Relaxed point defects in La3SiO2N3 (Fmm2)

Each is one defect in a periodic cell, named by the atoms that it adds and removes. Nearby atoms may have rearranged, and its site needn't be the most stable one. Unless it was free, the lattice is the bulk crystal's, which may come from another functional.

One O vacancy (La24N24O15Si8, charge +2), loosely relaxed in r2SCAN:
71
Lattice="9.7009 0 0 0 11.1244 0 4.8505 5.5622 9.5548" pbc="T T T"
La 4.839 5.558 0.022
O 4.951 1.71 0.388
O 9.856 3.803 0.426
O 9.866 7.325 0.426
O 4.956 9.415 0.388
N 8.35 1.671 1.602
N 3.474 3.887 1.609
N 3.471 7.24 1.599
N 8.357 9.457 1.591
La 3.137 11.126 1.608
Si 4.809 2.792 1.732
La 1.725 5.564 1.663
La 7.973 5.569 1.711
Si 4.806 8.333 1.733
La 6.574 11.121 1.693
Si 9.715 2.733 1.778
N 6.195 3.848 1.819
N 6.192 7.278 1.821
Si 9.718 8.395 1.778
N 1.347 1.617 1.994
N 1.349 9.511 2.004
N 4.624 9.492 3.013
N 4.624 12.76 3.016
N 9.585 3.889 3.052
N 9.574 7.239 3.052
La 4.866 5.568 3.288
La 9.623 11.127 3.297
La 2.45 2.906 4.004
La 7.292 2.89 3.995
La 2.436 8.219 4.019
La 7.303 8.251 4.003
O 2.494 5.565 4.076
O 7.201 5.555 4.087
O 7.343 11.107 4.074
La 9.699 5.558 4.792
La 4.947 11.118 4.788
O 4.944 3.857 5.148
O 4.949 7.275 5.152
O 9.931 9.461 5.185
O 9.93 12.793 5.181
N 3.485 9.487 6.222
N 3.483 12.762 6.218
N 8.355 3.843 6.356
N 8.346 7.287 6.352
La 6.598 5.56 6.456
La 12.838 5.567 6.5
Si 9.734 8.333 6.498
Si 4.824 8.39 6.465
La 7.995 11.131 6.473
Si 4.821 13.863 6.459
Si 9.738 13.917 6.496
N 11.074 3.888 6.581
N 11.067 7.235 6.574
N 6.194 9.456 6.581
La 11.439 11.122 6.577
N 6.194 12.801 6.57
N 4.712 7.277 7.792
N 9.605 9.454 7.81
N 9.604 12.794 7.807
N 4.707 14.972 7.788
La 9.719 5.565 8.061
La 4.872 11.135 8.087
La 7.29 8.448 8.703
La 7.308 13.823 8.706
O 7.334 5.543 8.844
La 12.132 8.248 8.848
O 7.203 11.118 8.835
La 12.123 14.012 8.837
O 12.05 5.567 8.887
O 12.215 11.128 8.857
La 4.851 5.556 9.535

One O vacancy (La24N24O15Si8, charge +1, atomic moments summing to 0.4 μB), loosely relaxed in r2SCAN:
71
Lattice="9.7009 0 0 0 11.1244 0 4.8505 5.5622 9.5548" pbc="T T T"
La 4.854 5.558 0.012
O 4.931 1.716 0.388
O 9.813 3.826 0.405
O 9.827 7.303 0.408
O 4.933 9.414 0.387
N 8.343 1.681 1.625
N 3.481 3.884 1.622
N 3.478 7.246 1.609
N 8.349 9.449 1.619
Si 4.827 2.8 1.729
La 1.729 5.562 1.681
La 7.977 5.569 1.695
Si 4.825 8.327 1.728
La 3.138 11.129 1.654
La 6.583 11.123 1.698
Si 9.709 2.744 1.75
N 6.2 3.866 1.8
N 6.198 7.262 1.798
Si 9.71 8.384 1.751
N 1.354 1.647 1.892
N 1.356 9.481 1.902
N 9.605 3.888 3.04
N 9.594 7.241 3.041
N 4.695 9.466 3.026
N 4.698 12.783 3.027
La 4.853 5.569 3.295
La 9.664 11.131 3.298
La 2.444 2.829 4.001
La 7.281 2.864 3.989
La 2.428 8.302 4.007
La 7.296 8.274 3.993
O 7.2 5.55 4.087
O 2.496 5.571 4.08
O 7.35 11.099 4.08
La 9.709 5.559 4.785
La 4.91 11.12 4.788
O 4.93 3.857 5.16
O 4.938 7.273 5.163
O 9.859 9.435 5.172
O 9.854 12.818 5.172
N 3.483 9.463 6.319
N 3.484 12.787 6.321
N 8.348 3.861 6.388
N 8.342 7.271 6.381
La 6.593 5.562 6.472
La 12.835 5.567 6.484
Si 9.719 8.325 6.499
Si 4.835 8.379 6.485
La 7.983 11.13 6.472
La 11.431 11.124 6.527
Si 4.836 13.872 6.481
Si 9.72 13.927 6.498
N 11.067 3.887 6.574
N 11.064 7.239 6.568
N 6.201 9.448 6.571
N 6.205 12.805 6.557
N 4.741 7.262 7.805
N 9.623 9.449 7.808
N 9.622 12.802 7.808
N 4.744 14.988 7.801
La 9.707 5.57 8.072
La 4.852 11.134 8.081
La 7.285 8.419 8.73
La 7.307 13.835 8.737
La 12.142 8.273 8.804
O 7.201 11.116 8.846
La 12.125 13.985 8.8
O 7.342 5.547 8.86
O 12.054 5.562 8.877
O 12.208 11.121 8.854
La 4.865 16.68 9.547

One N vacancy (La24N23O16Si8, charge +3), relaxed in r2SCAN:
71
Lattice="9.7009 0 0 0 11.1244 0 4.8505 5.5622 9.5548" pbc="T T T"
O 5.127 1.637 0.404
O 9.493 3.899 0.39
O 9.86 7.266 0.402
O 4.687 9.416 0.386
N 8.615 1.505 1.676
Si 4.974 2.727 1.729
Si 9.321 2.984 1.738
N 3.445 3.565 1.691
N 6.266 3.904 1.691
La 1.747 5.435 1.698
La 7.922 5.758 1.701
N 3.435 7.17 1.684
N 6.136 7.297 1.733
Si 4.74 8.312 1.72
Si 9.795 8.365 1.735
N 8.411 9.394 1.719
N 1.42 9.522 1.729
La 6.611 10.995 1.699
La 3.187 11.139 1.746
N 9.816 7.217 3.033
N 4.672 9.471 3.003
N 9.761 3.839 3.071
N 5.141 12.758 3.059
La 4.864 5.55 3.302
La 9.646 11.053 3.382
O 2.249 11.62 3.937
La 2.421 8.208 3.99
O 2.534 5.524 4.095
O 7.2 5.572 4.114
La 7.23 8.345 4.098
O 7.349 10.878 4.106
La 7.182 2.799 4.157
La 2.529 2.863 4.271
La 9.691 5.581 4.802
La 4.866 11.109 4.781
O 4.82 7.277 5.141
O 4.901 3.845 5.169
O 9.884 9.415 5.155
O 9.414 12.863 5.195
N 11.017 3.818 6.415
N 8.359 7.321 6.4
N 3.428 9.491 6.398
N 6.247 12.783 6.426
La 6.572 5.591 6.5
La 12.827 5.569 6.494
N 11.081 7.19 6.497
Si 9.773 8.319 6.469
Si 4.767 8.376 6.483
N 6.156 9.411 6.473
La 7.973 11.129 6.477
La 11.422 11.16 6.454
N 3.518 12.861 6.472
Si 4.914 13.877 6.513
Si 9.607 13.937 6.523
N 8.29 3.946 6.617
N 4.672 7.257 7.792
N 9.754 9.422 7.796
N 9.668 12.798 7.826
N 4.973 14.997 7.808
La 9.693 5.575 8.114
La 4.831 11.16 8.072
La 7.374 8.406 8.545
La 12.096 8.365 8.698
La 12.06 13.903 8.686
O 12.045 5.344 8.849
O 7.201 11.058 8.847
O 12.189 11.249 8.836
La 7.3 13.816 8.844
O 7.298 5.977 9.005
La 9.716 11.101 9.549
La 4.848 16.603 9.496

One N vacancy (La24N23O16Si8, charge +1), loosely relaxed in r2SCAN:
71
Lattice="9.7009 0 0 0 11.1244 0 4.8505 5.5622 9.5548" pbc="T T T"
La 4.844 5.541 0.001
O 5.031 1.682 0.394
O 9.686 3.859 0.384
O 9.764 7.286 0.395
O 4.699 9.419 0.394
N 8.339 1.656 1.713
Si 9.717 2.726 1.715
Si 4.9 2.77 1.724
N 3.43 3.693 1.698
N 6.19 3.93 1.685
La 1.733 5.489 1.701
La 7.967 5.586 1.698
N 3.471 7.189 1.699
N 6.195 7.301 1.718
Si 4.784 8.317 1.73
Si 9.754 8.371 1.736
N 8.403 9.436 1.733
N 1.407 9.495 1.712
La 3.143 11.147 1.731
La 6.591 11.067 1.692
N 9.741 3.855 3.041
N 9.746 7.23 3.034
N 4.704 9.469 3.02
N 5.028 12.779 3.036
La 4.85 5.552 3.306
La 9.664 11.104 3.332
La 7.265 2.805 3.955
La 2.426 8.262 4.001
La 7.292 8.361 4.016
O 2.307 11.465 4.028
O 7.199 5.461 4.084
O 2.514 5.624 4.097
O 7.355 10.904 4.101
La 2.43 2.82 4.16
La 9.698 5.547 4.784
La 4.857 11.127 4.781
O 4.795 3.851 5.176
O 4.87 7.277 5.159
O 9.855 9.416 5.157
O 9.51 12.848 5.193
N 11.05 3.84 6.371
N 8.337 7.291 6.376
N 3.45 9.462 6.381
N 6.228 12.798 6.415
La 6.584 5.56 6.476
La 12.82 5.574 6.494
N 11.058 7.21 6.544
Si 9.729 8.319 6.49
Si 4.801 8.377 6.491
N 6.17 9.438 6.544
La 7.966 11.136 6.48
La 11.43 11.127 6.468
Si 4.887 13.887 6.515
Si 9.66 13.938 6.523
N 8.333 3.925 6.624
N 3.507 12.836 6.559
N 4.718 7.253 7.805
N 9.68 9.443 7.8
N 9.752 12.807 7.828
N 4.974 15.023 7.814
La 9.685 5.585 8.1
La 4.842 11.142 8.087
La 7.244 8.367 8.644
La 12.103 13.917 8.736
La 12.112 8.391 8.8
La 7.299 13.844 8.819
O 12.04 5.333 8.854
O 7.325 5.878 8.936
O 12.199 11.065 8.866
O 7.208 11.183 8.855
La 14.534 16.653 9.538

One N vacancy (La24N23O16Si8, charge +2, atomic moments summing to 0.5 μB), relaxed in r2SCAN:
71
Lattice="9.7009 0 0 0 11.1244 0 4.8505 5.5622 9.5548" pbc="T T T"
La 4.854 5.541 -0.001
O 5.074 1.659 0.399
O 9.542 3.88 0.381
O 9.833 7.28 0.399
O 4.693 9.418 0.392
N 8.429 1.582 1.702
Si 4.936 2.749 1.727
Si 9.56 2.835 1.705
N 3.434 3.622 1.701
N 6.215 3.929 1.679
La 1.743 5.461 1.7
La 7.947 5.66 1.697
N 3.448 7.179 1.68
N 6.162 7.305 1.738
Si 4.756 8.316 1.729
Si 9.779 8.37 1.737
N 8.41 9.417 1.717
N 1.413 9.518 1.727
La 6.594 11.024 1.692
La 3.153 11.151 1.736
N 9.723 3.848 3.045
N 9.779 7.227 3.037
N 4.665 9.476 3.012
N 5.091 12.768 3.049
La 4.857 5.556 3.303
La 9.647 11.085 3.36
La 7.233 2.802 4.031
La 2.417 8.232 3.994
O 2.276 11.542 3.988
O 7.202 5.527 4.093
O 2.523 5.562 4.094
La 7.269 8.346 4.057
O 7.353 10.875 4.104
La 2.506 2.839 4.231
La 9.699 5.561 4.794
La 4.869 11.113 4.786
O 4.868 3.85 5.174
O 4.83 7.278 5.155
O 9.879 9.421 5.158
O 9.454 12.853 5.195
N 11.035 3.821 6.402
N 8.351 7.312 6.392
N 3.439 9.481 6.407
N 6.246 12.79 6.435
La 6.582 5.573 6.483
La 12.825 5.576 6.496
N 11.074 7.198 6.512
Si 9.758 8.319 6.479
Si 4.781 8.377 6.492
N 6.163 9.42 6.514
La 7.97 11.136 6.478
La 11.431 11.144 6.464
N 3.522 12.854 6.502
Si 4.912 13.885 6.516
Si 9.628 13.936 6.523
N 8.316 3.945 6.604
N 4.698 7.254 7.804
N 9.73 9.43 7.801
N 9.693 12.802 7.829
N 4.974 15.014 7.814
La 9.691 5.573 8.106
La 4.837 11.152 8.082
La 7.318 8.386 8.58
La 12.083 13.901 8.71
La 12.102 8.367 8.76
La 7.3 13.838 8.835
O 12.045 5.348 8.851
O 7.204 11.085 8.854
O 12.191 11.206 8.852
O 7.322 5.911 8.955
La 4.847 16.631 9.519

One La vacancy (La23N24O16Si8, charge -3), relaxed in r2SCAN:
71
Lattice="9.7009 0 0 0 11.1244 0 4.8505 5.5622 9.5548" pbc="T T T"
La 4.856 5.557 0.002
La 9.706 11.121 0.179
O 4.843 1.73 0.415
O 9.702 3.945 0.394
O 9.702 7.182 0.389
O 4.856 9.401 0.418
N 1.418 1.796 1.509
N 8.295 1.792 1.519
N 1.409 9.331 1.524
N 8.285 9.328 1.512
Si 9.707 2.761 1.661
N 3.503 3.91 1.744
N 6.204 3.898 1.727
La 1.755 5.562 1.703
La 7.949 5.559 1.711
N 3.499 7.227 1.736
N 6.201 7.214 1.728
Si 9.697 8.36 1.657
La 3.048 11.133 1.735
La 6.657 11.118 1.727
Si 4.85 2.819 1.759
Si 4.856 8.306 1.757
N 9.705 3.82 3.044
N 9.696 7.298 3.039
N 4.875 9.442 3.041
N 4.835 12.802 3.039
La 4.848 5.566 3.357
La 7.464 2.635 3.939
La 2.23 8.48 3.927
La 7.443 8.469 3.947
La 2.275 2.678 3.957
O 2.446 5.55 4.105
O 7.253 5.571 4.109
O 2.439 11.1 4.083
O 7.267 11.142 4.077
La 9.705 5.556 4.809
La 4.859 11.118 4.77
O 4.827 3.878 5.209
O 4.861 7.246 5.207
O 9.688 9.317 5.207
O 9.693 12.925 5.209
La 8.013 11.125 6.395
La 11.394 11.117 6.391
N 11.063 3.905 6.531
La 6.573 5.556 6.507
La 12.828 5.569 6.508
N 11.05 7.213 6.534
Si 4.858 8.364 6.509
N 3.491 9.44 6.503
N 6.222 9.445 6.477
N 3.484 12.8 6.486
N 6.219 12.809 6.478
Si 4.849 13.881 6.509
N 8.356 3.913 6.55
N 8.345 7.213 6.56
Si 9.698 8.292 6.555
Si 9.706 13.955 6.554
N 4.865 7.259 7.846
N 9.709 9.45 7.831
N 9.706 12.802 7.836
N 4.854 14.98 7.851
La 9.701 5.562 8.14
La 4.85 11.123 8.052
La 7.244 8.339 8.795
La 12.157 8.353 8.804
La 7.251 13.915 8.799
La 12.154 13.902 8.796
O 7.351 5.551 8.884
O 12.055 5.569 8.877
O 7.218 11.121 8.857
O 12.191 11.123 8.86

One Si vacancy (La24N24O16Si7, charge -4), loosely relaxed in r2SCAN:
71
Lattice="9.7009 0 0 0 11.1244 0 4.8505 5.5622 9.5548" pbc="T T T"
La 9.693 11.122 0.08
O 9.62 4.135 0.185
O 4.82 1.702 0.366
O 9.68 7.288 0.395
O 4.844 9.317 0.405
N 1.583 1.542 1.576
N 6.246 3.842 1.63
Si 4.858 2.774 1.701
N 3.492 3.876 1.675
La 1.661 5.605 1.687
La 8.035 5.59 1.687
N 6.202 7.195 1.743
Si 9.694 8.358 1.726
N 1.344 9.415 1.691
N 8.33 9.398 1.734
La 3.164 10.997 1.689
La 6.528 11.049 1.688
N 8.23 1.43 1.781
N 3.484 7.215 1.785
Si 4.852 8.258 1.769
N 9.733 7.24 3.023
N 4.877 12.761 2.982
N 4.871 9.377 3.091
N 9.732 4.031 3.176
La 9.662 11.063 3.239
La 4.846 5.492 3.332
La 2.024 2.75 3.589
La 7.659 2.769 3.656
La 2.448 8.318 4.034
La 7.22 8.346 4.039
O 2.525 5.709 4.106
O 7.193 5.682 4.094
O 7.351 10.939 4.135
O 2.337 10.997 4.084
La 9.707 5.639 4.832
La 4.854 11.223 4.764
O 9.696 12.875 5.113
O 4.858 3.952 5.225
O 4.858 7.275 5.234
O 9.695 9.399 5.187
N 8.356 3.91 6.539
La 6.599 5.582 6.495
La 12.809 5.559 6.498
N 8.352 7.261 6.532
N 11.069 7.257 6.505
Si 4.849 8.395 6.546
N 3.486 9.452 6.518
N 6.194 9.461 6.473
La 7.957 11.082 6.49
La 11.435 11.11 6.461
N 3.497 12.837 6.508
N 6.215 12.839 6.485
Si 4.855 13.92 6.486
Si 9.701 13.958 6.498
N 11.047 3.908 6.567
Si 9.713 8.339 6.566
N 9.757 9.53 7.802
N 9.699 12.79 7.759
N 4.856 15.013 7.835
N 4.838 7.275 7.883
La 4.848 11.192 8.029
La 9.7 5.623 8.089
La 7.281 13.917 8.686
La 12.108 13.885 8.71
O 7.353 5.426 8.844
O 12.056 5.509 8.865
O 7.228 11.276 8.885
O 12.156 11.296 8.865
La 12.399 8.368 9.031
La 7.004 8.306 9.16
La 9.703 11.119 9.546

One Si vacancy (La24N24O16Si7, charge -3, atomic moments summing to 0.8 μB), loosely relaxed in r2SCAN:
71
Lattice="9.7009 0 0 0 11.1244 0 4.8505 5.5622 9.5548" pbc="T T T"
La 9.702 11.017 0.034
O 9.672 4.132 0.248
O 4.799 1.677 0.432
O 9.697 7.28 0.413
O 4.863 9.346 0.371
N 1.58 1.572 1.747
Si 4.852 2.775 1.728
N 3.49 3.868 1.71
N 6.226 3.851 1.661
La 1.683 5.598 1.688
La 8.009 5.597 1.693
N 3.482 7.225 1.724
N 6.203 7.203 1.708
Si 4.851 8.265 1.736
Si 9.694 8.368 1.731
N 1.338 9.437 1.692
N 8.33 9.417 1.687
La 3.164 10.976 1.71
La 6.537 11.012 1.696
N 8.159 1.549 1.78
N 9.715 7.264 3.046
N 9.723 4.044 3.126
N 4.866 9.387 3.052
N 4.877 12.808 3.055
La 9.691 11.231 3.213
La 4.845 5.559 3.32
La 2.335 2.686 3.766
La 7.386 2.708 3.756
O 7.19 5.601 4.074
O 2.511 5.656 4.08
La 2.351 8.293 4.057
La 7.308 8.354 4.057
O 7.354 11.02 4.107
O 2.366 11.083 4.106
La 9.695 5.556 4.794
La 4.853 11.122 4.784
O 9.71 9.452 5.121
O 9.695 12.905 5.139
O 4.837 3.93 5.194
O 4.838 7.227 5.259
N 8.366 7.24 6.326
N 11.054 7.251 6.295
N 6.206 9.444 6.387
La 6.594 5.588 6.485
La 12.8 5.575 6.491
Si 9.711 8.335 6.453
Si 4.86 8.381 6.545
N 3.512 9.455 6.5
La 7.961 11.065 6.477
La 11.446 11.062 6.469
N 3.489 12.834 6.464
N 6.218 12.841 6.472
Si 4.848 13.908 6.47
Si 9.698 13.953 6.518
N 8.356 3.916 6.58
N 11.046 3.91 6.588
N 9.723 9.465 7.747
N 9.684 12.784 7.785
N 4.852 15.015 7.81
N 4.876 7.282 7.904
La 4.851 11.188 8.042
La 9.694 5.687 8.081
La 12.047 13.828 8.724
La 7.342 13.865 8.69
O 7.353 5.566 8.866
O 12.051 5.678 8.864
O 7.222 11.262 8.867
O 12.17 11.338 8.863
La 12.493 8.274 9.223
La 6.933 8.262 9.286
La 9.698 11.041 9.519

One interstitial O atom (La24N24O17Si8, charge -2), loosely relaxed in r2SCAN:
73
Lattice="9.7009 0 0 0 11.1244 0 4.8505 5.5622 9.5548" pbc="T T T"
O 4.91 1.727 0.387
O 9.728 3.888 0.383
O 9.764 7.307 0.419
O 5.646 9.214 0.439
N 3.591 7.229 1.541
N 3.465 3.894 1.638
N 8.381 9.491 1.565
N 8.301 1.732 1.656
Si 4.851 2.842 1.705
Si 9.657 2.807 1.731
N 6.18 3.938 1.675
La 1.743 5.616 1.691
La 7.972 5.557 1.725
Si 4.952 8.314 1.713
La 6.571 11.121 1.675
La 3.045 11.186 1.666
N 1.287 1.727 1.808
Si 9.69 8.406 1.771
N 6.244 7.178 2.037
N 1.334 9.453 1.977
N 4.7 9.521 2.924
N 9.673 3.952 3.015
N 9.557 7.253 3.042
N 4.827 12.869 3.031
La 4.839 5.577 3.296
La 9.664 11.158 3.283
La 2.387 2.753 3.942
La 7.254 2.894 4.042
O 2.471 5.72 4.039
La 7.287 8.347 4.009
La 2.396 8.391 3.994
O 7.175 5.385 4.108
O 7.318 10.945 4.062
O 2.316 11.372 4.109
La 4.81 11.156 4.726
La 9.68 5.597 4.802
O 4.894 7.328 5.14
O 9.576 12.88 5.11
O 4.816 3.906 5.165
O 9.839 9.496 5.155
N 8.318 7.346 6.194
N 3.418 9.527 6.32
N 6.205 12.823 6.327
N 8.295 3.944 6.409
Si 9.696 8.348 6.442
La 7.937 11.114 6.426
La 11.403 11.22 6.447
N 11.013 3.859 6.45
La 12.761 5.57 6.453
La 6.57 5.659 6.469
N 11.038 7.27 6.468
Si 4.741 8.412 6.472
N 3.511 12.828 6.461
Si 4.85 13.908 6.457
Si 9.62 13.949 6.469
N 6.109 9.464 6.577
N 4.487 7.293 7.742
N 9.561 12.772 7.725
N 9.637 9.448 7.783
N 4.869 15.025 7.796
La 4.801 11.102 8.045
La 9.628 5.425 8.16
O 7.087 6.3 8.697
La 12.025 8.26 8.712
La 7.157 13.737 8.726
O 12.033 5.68 8.818
La 7.313 8.504 8.788
O 7.15 11.142 8.829
La 12.309 13.947 8.823
O 12.189 11.281 8.863
La 4.835 5.692 9.508
La 9.718 11.179 9.526
O 8.244 15.392 9.469

One interstitial N atom (La24N25O16Si8, charge +1), relaxed in r2SCAN:
73
Lattice="9.7009 0 0 0 11.1244 0 4.8505 5.5622 9.5548" pbc="T T T"
La 4.871 5.555 0.006
La 9.679 11.114 0.003
O 4.92 1.72 0.44
O 9.608 3.83 0.441
O 9.831 7.253 0.37
O 4.71 9.417 0.373
N 6.166 7.292 1.618
N 8.377 9.382 1.621
N 8.292 1.63 1.733
N 6.248 3.912 1.724
La 7.956 5.543 1.713
La 1.705 5.575 1.736
N 3.444 7.183 1.69
Si 4.765 8.305 1.693
Si 9.775 8.365 1.691
N 1.397 9.485 1.692
La 3.134 11.091 1.745
La 6.581 11.126 1.713
N 1.302 1.738 1.783
Si 4.944 2.789 1.794
Si 9.598 2.753 1.788
N 3.537 3.805 1.799
N 9.784 7.255 3.015
N 4.751 9.41 3.02
N 9.556 3.887 3.082
N 5.002 12.779 3.085
La 4.824 5.535 3.326
La 9.708 11.132 3.329
La 7.267 8.34 3.75
La 2.413 2.773 3.978
La 2.413 8.328 4.017
La 7.267 2.788 4.127
O 2.44 5.369 4.078
O 7.154 5.713 4.094
O 7.39 10.911 4.1
O 2.4 11.316 4.079
La 9.656 5.565 4.781
La 4.891 11.096 4.779
O 5.004 3.846 5.199
O 4.486 7.166 5.152
O 10.08 9.5 5.151
O 9.527 12.822 5.196
N 8.322 7.633 6.151
N 6.198 9.057 6.174
N 3.502 9.528 6.449
N 10.969 3.809 6.528
N 8.264 3.951 6.518
La 12.79 5.422 6.483
La 6.572 5.749 6.53
N 11.019 7.136 6.461
Si 4.641 8.258 6.451
Si 9.887 8.411 6.45
La 7.964 10.916 6.543
La 11.446 11.247 6.48
N 6.28 12.721 6.516
N 3.573 12.852 6.544
Si 4.961 13.873 6.535
Si 9.578 13.916 6.532
N 7.256 8.331 6.903
N 4.569 7.214 7.799
N 9.937 9.451 7.802
N 9.535 12.769 7.829
N 5.005 15.025 7.827
La 9.708 5.549 8.114
La 4.827 11.106 8.112
La 7.273 13.889 8.737
La 12.117 8.337 8.78
O 12.001 5.424 8.89
O 7.374 5.808 8.869
O 7.167 10.867 8.875
O 12.232 11.248 8.889
La 12.124 13.903 8.856
La 7.288 8.328 9.286

One interstitial N atom (La24N25O16Si8, charge +3), loosely relaxed in r2SCAN:
73
Lattice="9.7009 0 0 0 11.1244 0 4.8505 5.5622 9.5548" pbc="T T T"
La 9.692 11.114 0.002
O 9.861 7.262 0.347
O 4.929 1.726 0.401
O 9.64 3.825 0.392
O 4.697 9.426 0.375
N 6.181 7.294 1.595
N 8.384 9.379 1.617
N 8.314 1.645 1.722
N 1.341 1.745 1.704
Si 4.929 2.798 1.747
Si 9.635 2.755 1.745
N 3.522 3.806 1.701
N 6.251 3.911 1.715
La 7.984 5.541 1.673
La 1.719 5.574 1.707
N 3.454 7.202 1.677
Si 4.782 8.313 1.684
Si 9.786 8.363 1.67
N 1.412 9.479 1.651
La 3.145 11.114 1.721
La 6.585 11.141 1.682
N 9.597 3.891 3.036
N 9.779 7.26 2.997
N 4.812 9.409 3.02
N 4.973 12.79 3.043
La 4.831 5.545 3.296
La 9.72 11.128 3.309
La 7.278 8.331 3.611
La 2.423 2.774 3.981
La 7.269 2.778 3.996
La 2.422 8.328 3.964
O 2.467 5.396 4.052
O 7.188 5.749 4.091
O 7.386 10.956 4.089
O 2.396 11.264 4.052
La 9.685 5.54 4.733
La 4.893 11.137 4.753
O 4.549 7.169 5.136
O 4.976 3.85 5.166
O 10.018 9.46 5.156
O 9.597 12.859 5.162
N 8.156 7.742 6.346
N 6.22 9.103 6.321
N 11.01 3.854 6.465
N 8.303 3.964 6.492
La 12.77 5.441 6.473
La 6.526 5.536 6.486
N 10.932 7.105 6.468
Si 4.652 8.194 6.452
Si 9.901 8.443 6.489
N 7.492 8.874 6.454
N 3.564 9.49 6.456
La 8.053 11.248 6.498
La 11.486 11.21 6.464
N 6.253 12.76 6.486
N 3.547 12.853 6.496
Si 4.927 13.877 6.506
Si 9.639 13.957 6.501
N 4.712 7.198 7.806
N 9.992 9.469 7.827
N 9.617 12.822 7.807
N 4.983 15.023 7.802
La 9.715 5.533 8.13
La 4.864 11.124 8.087
O 7.385 5.826 8.825
La 12.128 8.348 8.816
O 7.2 10.883 8.838
La 7.272 13.913 8.818
La 12.137 13.883 8.809
O 12.024 5.442 8.875
O 12.269 11.245 8.874
La 7.281 8.337 9.252
La 9.733 11.132 9.54

One interstitial N atom (La24N25O16Si8, charge -1), loosely relaxed in r2SCAN:
73
Lattice="9.7009 0 0 0 11.1244 0 4.8505 5.5622 9.5548" pbc="T T T"
La 4.864 5.542 0.024
La 9.643 11.045 0.066
O 0.536 7.175 0.336
O 4.781 1.762 0.381
O 9.608 3.878 0.408
O 4.835 9.419 0.419
N 8.397 8.931 1.084
Si 9.894 8.258 1.622
N 1.366 1.735 1.676
N 8.328 1.695 1.7
Si 4.891 2.827 1.736
Si 9.671 2.771 1.733
N 6.26 3.91 1.667
La 1.766 5.473 1.714
La 7.977 5.721 1.707
N 3.435 7.26 1.725
N 1.346 9.518 1.735
La 6.546 11.111 1.722
La 3.113 11.17 1.713
N 3.558 3.897 1.798
N 6.126 7.231 1.793
Si 4.809 8.326 1.766
N 8.214 9.666 2.34
N 9.836 7.197 2.972
N 4.912 12.795 3.015
N 9.663 3.88 3.056
N 4.78 9.469 3.061
La 4.864 5.584 3.329
La 9.713 11.187 3.378
La 7.295 2.774 3.955
La 2.417 8.402 3.966
La 2.463 2.836 4.051
O 2.528 5.372 4.134
O 7.238 5.761 4.111
La 7.276 8.346 4.132
O 2.379 11.049 4.115
O 7.333 11.412 4.192
La 9.719 5.567 4.779
La 4.874 11.143 4.797
O 5.048 3.827 5.149
O 4.736 7.279 5.199
O 9.666 9.421 5.21
O 9.787 12.859 5.208
N 3.516 12.863 6.344
N 8.329 3.908 6.416
N 11.091 7.239 6.371
N 6.222 9.424 6.362
N 11.036 3.907 6.543
La 6.582 5.558 6.499
La 12.834 5.608 6.495
Si 9.768 8.333 6.541
Si 4.853 8.374 6.529
La 7.99 11.144 6.502
La 11.478 11.102 6.482
Si 4.901 13.893 6.51
Si 9.674 13.957 6.511
N 8.389 7.279 6.632
N 3.515 9.47 6.609
N 6.225 12.784 6.66
N 4.942 7.25 7.842
N 9.921 9.469 7.832
N 9.599 12.832 7.83
N 4.824 15.056 7.77
La 9.7 5.603 8.102
La 4.911 11.127 8.095
La 12.037 13.871 8.618
La 7.266 8.326 8.782
La 7.323 13.976 8.81
O 7.35 5.468 8.876
O 12.031 5.754 8.862
La 12.188 8.326 8.868
O 7.272 10.792 8.853
O 12.259 11.39 8.872

One interstitial N atom (La24N25O16Si8, charge -3), loosely relaxed in r2SCAN:
73
Lattice="9.7009 0 0 0 11.1244 0 4.8505 5.5622 9.5548" pbc="T T T"
O 9.293 4.222 0.109
O 9.795 7.28 0.312
O 5.03 9.394 0.307
O 4.771 1.695 0.411
N 1.308 1.962 0.742
N 6.308 3.821 1.583
La 1.702 5.357 1.591
La 8.02 5.53 1.626
N 3.473 7.297 1.563
Si 4.89 8.319 1.631
Si 9.7 8.359 1.628
N 8.286 9.361 1.599
N 1.313 9.491 1.585
Si 4.907 2.806 1.713
N 6.174 7.166 1.656
La 6.587 11.133 1.675
N 3.598 3.92 1.789
La 2.931 11.405 1.755
N 8.54 1.513 1.968
Si 10.05 2.381 2.114
N 9.825 3.918 2.927
N 5.001 9.429 2.933
N 9.758 7.254 2.955
N 4.97 12.802 3.027
La 4.886 5.577 3.235
N 11.128 12.604 3.179
La 9.637 10.875 3.424
La 2.439 8.213 3.759
La 7.179 8.341 3.936
La 7.324 2.655 4.014
O 2.528 5.569 4.035
O 7.215 5.712 4.07
O 7.273 11.066 4.079
O 2.454 10.433 4.191
La 2.565 3.027 4.27
La 9.691 5.576 4.723
La 4.834 11.052 4.706
O 4.975 3.904 5.125
O 4.677 7.334 5.055
O 9.435 9.348 5.23
O 9.327 12.828 5.26
N 6.17 9.394 6.25
N 11.051 7.218 6.284
N 3.516 12.846 6.301
N 8.311 3.977 6.421
Si 4.793 8.381 6.431
La 11.44 11.084 6.38
N 6.243 12.834 6.396
Si 4.892 13.903 6.443
N 11.002 3.844 6.496
La 6.577 5.547 6.455
La 12.807 5.655 6.459
Si 9.724 8.287 6.518
La 7.932 11.137 6.469
Si 9.58 13.948 6.522
N 8.37 7.209 6.632
N 3.498 9.488 6.692
N 4.829 7.183 7.65
N 9.944 9.446 7.779
N 9.567 12.847 7.844
N 4.802 15.007 7.756
La 4.81 11.213 7.991
La 9.68 5.594 8.103
La 7.198 8.414 8.572
O 12.112 11.486 8.746
La 12.059 13.879 8.722
O 12.063 5.796 8.839
La 12.3 8.427 8.812
O 7.202 10.948 8.798
O 7.386 5.323 8.853
La 7.256 14.012 8.886
La 14.527 5.616 9.523
La 9.721 11.124 9.495
